Relaxed crystal structures

KNO2 (Imm2), relaxed in r2SCAN+rVV10:
{"group": "Imm2", "cell": {"a": 3.957, "b": 5.796, "c": 6.219}, "sites": [["K", "2a", 0, 0, 0.575], ["N", "2a", 0, 0, 0.1074], ["O", "4d", 0, 0.183, -0.0011]]}

CsNO2 (Imm2), relaxed in r2SCAN+rVV10:
{"group": "Imm2", "cell": {"a": 4.53, "b": 6.2, "c": 6.984}, "sites": [["Cs", "2a", 0, 0, 0.568], ["N", "2a", 0, 0, 0.0976], ["O", "4d", 0, 0.1715, 0.0016]]}

CsNO2 (Cm), relaxed in r2SCAN+rVV10:
{"group": "Cm", "cell": {"a": 6.985, "b": 5.775, "c": 4.841, "beta": 113.76}, "sites": [["Cs", "2a", 0, 0, 0], ["N", "2a", 0.4837, 0, 0.6087], ["O", "4b", 0.4373, 0.184, 0.4578]]}

CsNO2 (P21/c), relaxed in r2SCAN+rVV10:
{"group": "P2_1/c", "cell": {"a": 4.514, "b": 11.702, "c": 5.845, "beta": 92.98}, "sites": [["Cs", "4e", -0.0949, 0.8705, 0.782], ["N", "4e", 0.4037, 0.8855, 0.2904], ["O", "4e", 0.6599, 0.9234, 0.2616], ["O", "4e", 0.3924, 0.8026, 0.4266]]}

KNO2 (P21/c), relaxed in r2SCAN+rVV10:
{"group": "P2_1/c", "cell": {"a": 4.266, "b": 10.238, "c": 5.6, "beta": 91.59}, "sites": [["K", "4e", -0.0897, 0.8616, 0.7433], ["N", "4e", 0.4616, 0.9037, 0.1965], ["O", "4e", 0.7434, 0.9126, 0.2677], ["O", "4e", 0.4014, 0.8051, 0.0695]]}

CsNO2 (Cmcm), relaxed in r2SCAN+rVV10:
{"group": "Cmcm", "cell": {"a": 5.612, "b": 5.596, "c": 10.17}, "sites": [["Cs", "4a", 0, 0, 0], ["N", "4c", 0, 0.3769, 0.25], ["O", "8f", 0, 0.4958, 0.1454]]}

CsNO2 (Cmcm), relaxed in r2SCAN:
{"group": "Cmcm", "cell": {"a": 5.728, "b": 5.678, "c": 10.242}, "sites": [["Cs", "4a", 0, 0, 0], ["N", "4c", 0, 0.376, 0.25], ["O", "8f", 0, 0.4931, 0.146]]}
